Relaxed crystal structures

LiPd7 (Fm-3m), relaxed in PBE:
{"group": "Fm-3m", "cell": {"a": 7.826}, "sites": [["Li", "4a", 0, 0, 0], ["Pd", "4b", 0.5, 0.5, 0.5], ["Pd", "24d", 0, 0.25, 0.25]]}

VPd3 (I4/mmm), relaxed in PBE:
{"group": "I4/mmm", "cell": {"a": 3.873, "c": 7.853}, "sites": [["V", "2a", 0, 0, 0], ["Pd", "2b", 0, 0, 0.5], ["Pd", "4d", 0, 0.5, 0.25]]}

Pd3Pt (Pm-3m), relaxed in PBE:
{"group": "Pm-3m", "cell": {"a": 3.945}, "sites": [["Pt", "1a", 0, 0, 0], ["Pd", "3c", 0, 0.5, 0.5]]}

TiPd (Pmma), relaxed in PBE:
{"group": "Pmma", "cell": {"a": 4.591, "b": 2.799, "c": 4.9}, "sites": [["Ti", "2e", 0.25, 0, 0.2029], ["Pd", "2f", 0.25, 0.5, 0.6882]]}

Pd7Pt (Fm-3m), relaxed in PBE:
{"group": "Fm-3m", "cell": {"a": 7.893}, "sites": [["Pt", "4a", 0, 0, 0], ["Pd", "4b", 0.5, 0.5, 0.5], ["Pd", "24d", 0, 0.25, 0.25]]}

RhPd4Pt3 (R-3m), relaxed in PBE:
{"group": "R-3m", "cell": {"a": 5.56, "c": 13.642}, "sites": [["Rh", "3a", 0, 0, 0], ["Pt", "9e", 0.5, 0, 0], ["Pd", "3b", 0, 0, 0.5], ["Pd", "9d", 0.5, 0, 0.5]]}

RhPd7 (Fm-3m), relaxed in PBE:
{"group": "Fm-3m", "cell": {"a": 7.858}, "sites": [["Rh", "4a", 0, 0, 0], ["Pd", "4b", 0.5, 0.5, 0.5], ["Pd", "24d", 0, 0.25, 0.25]]}

WPd8 (I4/mmm), relaxed in PBE:
{"group": "I4/mmm", "cell": {"a": 8.331, "c": 3.95}, "sites": [["W", "2a", 0, 0, 0], ["Pd", "8h", 0.3384, 0.3384, 0], ["Pd", "8i", 0.3274, 0, 0]]}

PdCu (Pm-3m), relaxed in PBE:
{"group": "Pm-3m", "cell": {"a": 3.015}, "sites": [["Cu", "1a", 0, 0, 0], ["Pd", "1b", 0.5, 0.5, 0.5]]}

Pd8Pt (I4/mmm), relaxed in PBE:
{"group": "I4/mmm", "cell": {"a": 8.362, "c": 3.945}, "sites": [["Pt", "2a", 0, 0, 0], ["Pd", "8h", 0.3336, 0.3336, 0], ["Pd", "8i", 0.3333, 0, 0]]}

Pd8Au (I4/mmm), relaxed in PBE:
{"group": "I4/mmm", "cell": {"a": 8.414, "c": 3.966}, "sites": [["Au", "2a", 0, 0, 0], ["Pd", "8h", 0.3321, 0.3321, 0], ["Pd", "8i", 0.3348, 0, 0]]}
